Relaxed surfaces of Ga5As3Te3 (Cm)

Miller indices refer to the conventional cell with roughly a = 7.1 Å, b = 12.2 Å, c = 7.1 Å, beta = 109.5°. A slab's termination, or an adsorbate's site, needn't be the most stable one. Unless it was free, the lattice is the bulk crystal's, which may come from another functional.

A (31-1) slab (15 As, 25 Ga and 15 Te atoms), relaxed in r2SCAN+rVV10 with the first 22 atoms held:
55
Lattice="9.1113 0 0 -3.6946 13.6216 0 0 0 26.9797" pbc="T T F"
As 1.88 4.123 11.252
Te 0.028 10.807 11.345
Ga 1.767 12.775 11.311
As 0.803 0.213 11.743
Ga 2.589 1.833 11.952
Te -0.796 7.194 11.983
Ga -1.964 11.853 12.747
Ga 0.128 4.842 12.807
As 5.436 10.048 12.811
Te 7.184 3.211 12.93
Ga 8.352 0.888 13.446
Ga 6.351 7.923 13.618
As 2.769 12.893 13.559
Te 4.611 5.955 13.651
As 1.692 8.982 14.05
Te 3.788 2.342 14.289
Ga 3.478 10.602 14.259
As 0.908 5.196 15.117
Ga 2.62 7.001 15.054
Ga 1.017 13.611 15.114
Te -1.038 11.98 15.236
Ga 0.13 9.657 15.752
As 1.435 10.199 7.8
As -0.072 6.153 7.987
Ga 1.399 7.909 8.694
As 6.337 8.921 8.654
Te 8.208 2.108 8.816
Ga -0.711 10.101 9.009
Ga 0.419 4.205 9.299
Te 3.216 11.608 9.277
As 5.413 4.983 9.394
Ga 7.143 6.722 9.562
As 4.435 1.171 10.369
Ga 6.224 2.876 10.374
Ga 4.812 9.672 10.412
Te 2.82 7.974 10.818
Ga 3.851 5.593 11.081
Ga 1.842 3.06 15.912
As -1.719 7.979 15.855
Te 0.075 1.092 15.972
As 6.377 4.043 16.371
Ga -0.982 5.718 16.653
Te 4.728 11.113 16.709
Ga 5.359 8.601 16.938
As 5.347 0.371 17.472
Ga 7.188 2.039 17.491
Ga 4.506 4.651 17.663
Te 3.436 7.09 17.726
Ga 2.34 11.721 17.658
As 2.818 2.989 18.208
Ga 2.685 0.193 18.344
Te 0.714 9.941 18.331
Ga 0.713 3.772 19.105
Te -0.049 6.187 19.054
Te 8.302 1.88 19.852

A (20-1) slab (9 As, 15 Ga and 9 Te atoms), relaxed in r2SCAN+rVV10 with the first 14 atoms held:
33
Lattice="9.1113 0 0 -0.8888 9.0678 0 0 0 25.0398" pbc="T T F"
As -0.086 8.34 10.595
Te 3.723 2.301 10.98
Te 6.295 5.139 10.98
Ga 1.731 0.933 12.07
Ga 7.463 7.254 12.07
Te 2.899 5.633 12.516
As 0.02 2.662 12.59
As 5.575 8.789 12.59
Ga 7.173 1.758 13.85
Ga 0.934 4.512 13.911
Ga 3.823 7.698 13.911
As 5.386 3.378 14.06
Te 2.656 0.176 14.445
Te 8.306 6.407 14.445
As 4.992 3.735 7.608
Te 6.843 2.057 8.708
Ga 2.9 3.548 8.907
As 0.858 4.806 8.866
Ga 4.974 5.836 8.907
As 3.523 7.745 8.866
Ga 1.739 6.685 10.3
Ga 5.431 0.33 10.375
Ga 8.424 3.631 10.375
Ga 3.788 2.332 15.578
Ga 6.271 5.07 15.578
Te 8.381 0.663 16.08
As 1.961 3.963 16.083
As 4.47 6.729 16.083
Ga -0.142 3.107 16.853
Ga 5.116 8.906 16.853
Ga 1.838 6.595 17.003
Te 4.338 1.342 17.964
Te 7.31 4.62 17.964

A (021) slab (9 As, 15 Ga and 9 Te atoms), relaxed in r2SCAN+rVV10 with the first 15 atoms held:
33
Lattice="7.0465 0 0 1.2213 9.029 0 0 0 28.7634" pbc="T T F"
Te 6.02 7.567 11.63
Ga 1.104 1.567 11.817
Te 3.492 2.453 12.634
Ga 6.992 5.426 12.854
Te 2.497 6.015 13.314
Ga 4.738 0.302 13.575
As 7.064 0.998 13.993
As 5.619 4.675 14.683
Ga 2.436 8.097 14.913
Ga 6.992 2.913 15.58
As 4.762 8.57 15.574
Te 2.497 3.419 16.129
Ga 5.849 6.447 16.317
Te 1.19 7.333 17.134
Ga 3.469 1.278 17.354
Te 1.08 2.738 7.295
Te 4.871 1.211 8.651
Ga 2.341 1.021 8.786
Ga 1.571 4.208 9.32
As 3.704 5.259 9.325
As 2.092 8.79 10.183
Ga 4.714 3.226 10.304
Ga 3.483 6.983 11.043
As 7.036 3.702 11.1
Te 6.035 1.876 17.866
Ga 2.342 5.154 18.125
As 4.768 5.754 18.449
As 2.051 0.656 19.277
Ga 6.078 3.938 19.556
Ga 4.832 7.893 19.601
As 1.253 4.696 20.256
Ga 2.656 2.745 20.407
Te 4.838 3.071 21.672

A (11-2) slab (12 As, 20 Ga and 12 Te atoms), relaxed in r2SCAN+rVV10 with the first 18 atoms held:
44
Lattice="7.062 0 0 -1.1794 12.1855 0 0 0 28.362" pbc="T T F"
As -0.059 5.527 11.728
As 1.015 12.156 12.252
Ga 2.258 5.133 12.42
As 3.562 7.188 12.807
Ga 3.306 12.003 12.973
Te 5.812 2.052 13.538
Ga 5.824 6.571 13.667
Te -0.046 8.963 13.784
Ga 1.272 1.369 13.981
Te 2.492 3.654 14.578
Ga 2.438 8.455 14.578
As 3.456 10.648 15.055
As 5.709 5.091 15.579
Ga 5.774 10.254 15.747
As 1.194 0.123 16.134
Ga 0.939 4.939 16.3
Te 2.265 7.173 16.864
Ga 2.278 11.692 16.994
Te 5.645 10.198 7.604
As 3.395 0.609 8.242
Ga 0.959 10.824 8.522
As 4.933 7.814 8.6
As -0.015 2.137 9.244
Ga 5.597 0.142 9.255
Ga -0.265 7.133 9.957
Ga 2.142 1.469 10.297
Te 1.38 9.054 10.318
Te 3.453 3.897 10.382
Ga 3.923 8.499 10.774
Ga 5.966 3.236 11.143
Te 4.956 10.814 11.35
Te 4.594 1.892 17.137
Ga 4.765 6.324 17.445
Ga 0.073 1.561 17.821
Te 6.033 8.766 17.933
As 1.026 3.705 18.423
As 2.193 10.245 19.006
Ga 3.37 3.397 19.105
Ga 4.561 10.506 19.157
As 4.538 5.426 19.646
Ga 2.641 0.006 20.184
Te -0.011 0.279 20.258
Ga 6.527 4.056 20.662
Te 3.552 2 21.373

A (11-1) slab (6 As, 10 Ga and 6 Te atoms), relaxed in r2SCAN+rVV10 with the first 9 atoms held:
22
Lattice="7.062 0 0 2.367 7.8085 0 0 0 24.7404" pbc="T T F"
As 5.854 6.816 10.638
Te 4.663 2.901 10.794
Ga 7.186 2.094 10.905
Ga 8.172 6.165 11.096
As 0.046 0.05 12.322
Te 1.344 3.907 12.419
Ga 4.676 6.935 12.837
As 4.561 4.781 13.936
Te 3.5 1.241 13.962
As 5.865 4.82 7.015
Ga 7.733 3.957 8.096
As 1.005 1.621 8.66
Te 2.348 5.895 8.749
Ga 4.864 5.056 9.121
Ga 3.129 1.193 9.651
Ga 6.016 0.502 14.51
Ga 6.87 4.242 14.561
Ga 3.687 5.835 15.86
Ga 1.878 1.194 16.012
As 6.811 2.269 16.027
Te 8.149 6.104 16.035
Te 4.692 7.2 17.776

A (22-1) slab (12 As, 20 Ga and 12 Te atoms), relaxed in r2SCAN+rVV10 with the first 16 atoms held:
44
Lattice="7.062 0 0 1.2186 13.444 0 0 0 26.1387" pbc="T T F"
As 4.706 11.347 10.904
Ga 7.023 10.569 11.075
Te 7.257 7.976 11.424
Te 2.352 4.921 11.817
Ga 4.836 3.99 11.972
Ga 0.124 0.647 12.342
Te 4.663 1.434 12.552
As 1.265 11.659 12.86
Ga 3.527 10.607 12.978
As 3.413 8.196 13.161
Ga 5.704 7.559 13.531
As 5.854 5.106 13.919
Ga 1.11 4.328 14.091
Te 1.344 1.735 14.439
Te 4.719 12.123 14.832
Ga 7.204 11.193 14.987
As 7.345 7.965 7.496
As 2.172 4.096 7.712
Te 4.666 0.789 8.207
Ga 2.076 6.459 8.159
Ga 4.292 3.285 8.493
Te 7.948 10.4 8.459
Ga 3.718 10.362 8.775
Ga 6.114 6.88 9.36
Te 3.697 7.796 9.619
As 5.992 4.45 9.813
Ga 1.19 3.346 9.904
As 1.049 0.928 10.128
Ga 3.387 0.354 10.457
Ga 2.559 7.981 15.436
Te 7.029 8.64 15.615
As 2.454 5.468 15.836
Ga 4.71 4.444 16.046
As 4.645 2.012 16.099
Ga 6.865 1.242 16.552
As 1.159 12.271 16.925
Ga 3.468 11.441 17.133
Ga 0.95 4.694 17.526
Te 3.515 8.923 17.676
Ga 3.514 1.16 17.973
Te 5.791 5.75 18.056
Ga 6.46 11.118 18.399
Te 1.198 2.347 18.633
As 4.501 12.522 19.099

A (20-3) slab (15 As, 25 Ga and 15 Te atoms), relaxed in r2SCAN+rVV10 with the first 24 atoms held:
55
Lattice="12.2406 0 0 -6.1203 10.6028 0 0 0 26.9396" pbc="T T F"
Ga 0 1.41 10.986
Te 0 4.026 11.542
As 4.135 3.971 11.688
As 8.106 3.971 11.688
Ga -1.854 8.217 11.911
Ga 1.854 8.217 11.911
As 6.12 10.325 12.721
Te 4.205 0.07 12.929
Te 8.035 0.07 12.929
Ga -2.15 4.407 13.057
Ga 2.15 4.407 13.057
Ga 6.12 4.157 13.192
Te 6.12 6.774 13.747
As -1.985 6.719 13.893
As 1.985 6.719 13.893
Ga 1.854 0.362 14.117
Ga 10.387 0.362 14.117
As 6.12 2.469 14.927
Te 1.915 2.817 15.135
Te 10.326 2.817 15.135
Ga -3.97 7.154 15.263
Ga 3.97 7.154 15.263
Ga 0 6.904 15.398
Te 0 9.521 15.953
Te 6.12 8.995 7.155
As 6.12 4.383 8.273
Ga -4.491 9.848 8.929
Ga 4.491 9.848 8.929
As 1.974 1.535 9.373
As 10.266 1.535 9.373
Te 6.12 0.48 9.551
Ga 4.635 5.374 9.774
Ga 7.606 5.374 9.774
As 0 8.4 10.277
Te -4.091 7.827 10.558
Te 4.091 7.827 10.558
Ga 3.929 1.579 10.823
Ga 8.312 1.579 10.823
As -4.221 9.458 16.092
As 4.221 9.458 16.092
Ga 4.244 3.048 16.343
Ga 7.996 3.048 16.343
As 0 5.266 17.25
Te 4.175 5.563 17.384
Te 8.065 5.563 17.384
Ga -2.223 9.898 17.419
Ga 2.223 9.898 17.419
Ga 6.12 9.048 18.023
Ga -1.826 6.484 18.202
Ga 1.826 6.484 18.202
As 3.828 1.625 18.36
As 8.413 1.625 18.36
Ga 6.12 1.482 18.516
Te -2.228 8.489 19.645
Te 2.228 8.489 19.645
